Relaxed crystal structures

NaLi4NBr2 (R-3m), relaxed in r2SCAN:
{"group": "R-3m", "cell": {"a": 3.821, "c": 31.358}, "sites": [["Na", "3a", 0, 0, 0], ["Li", "6c", 0, 0, 0.1723], ["Li", "6c", 0, 0, 0.4396], ["N", "3b", 0, 0, 0.5], ["Br", "6c", 0, 0, 0.2739]]}

Li7O2N (P63/mmc), relaxed in r2SCAN:
{"group": "P6_3/mmc", "cell": {"a": 3.355, "c": 16.9}, "sites": [["N", "2b", 0, 0, 0.25], ["O", "4f", "1/3", "2/3", 0.0765], ["Li", "2d", "1/3", "2/3", 0.75], ["Li", "4e", 0, 0, 0.1172], ["Li", "4f", "1/3", "2/3", 0.1887], ["Li", "4f", "1/3", "2/3", 0.9613]]}

Li5ON (R-3m), relaxed in r2SCAN:
{"group": "R-3m", "cell": {"a": 3.411, "c": 69.02}, "sites": [["O", "6c", 0, 0, 0.352], ["O", "6c", 0, 0, 0.0559], ["N", "6c", 0, 0, 0.7646], ["N", "6c", 0, 0, 0.1438], ["Li", "6c", 0, 0, 0.324], ["Li", "6c", 0, 0, 0.38], ["Li", "6c", 0, 0, 0.0279], ["Li", "6c", 0, 0, 0.0831], ["Li", "6c", 0, 0, 0.7325], ["Li", "6c", 0, 0, 0.7949], ["Li", "6c", 0, 0, 0.1137], ["Li", "6c", 0, 0, 0.1741], ["Li", "6c", 0, 0, 0.4313], ["Li", "6c", 0, 0, 0.4771]]}

Li5ON (P-6m2), relaxed in r2SCAN:
{"group": "P-6m2", "cell": {"a": 3.517, "c": 7.426}, "sites": [["N", "1a", 0, 0, 0], ["O", "1b", 0, 0, 0.5], ["Li", "1c", "1/3", "2/3", 0], ["Li", "1e", "2/3", "1/3", 0], ["Li", "1d", "1/3", "2/3", 0.5], ["Li", "2g", 0, 0, 0.2618]]}
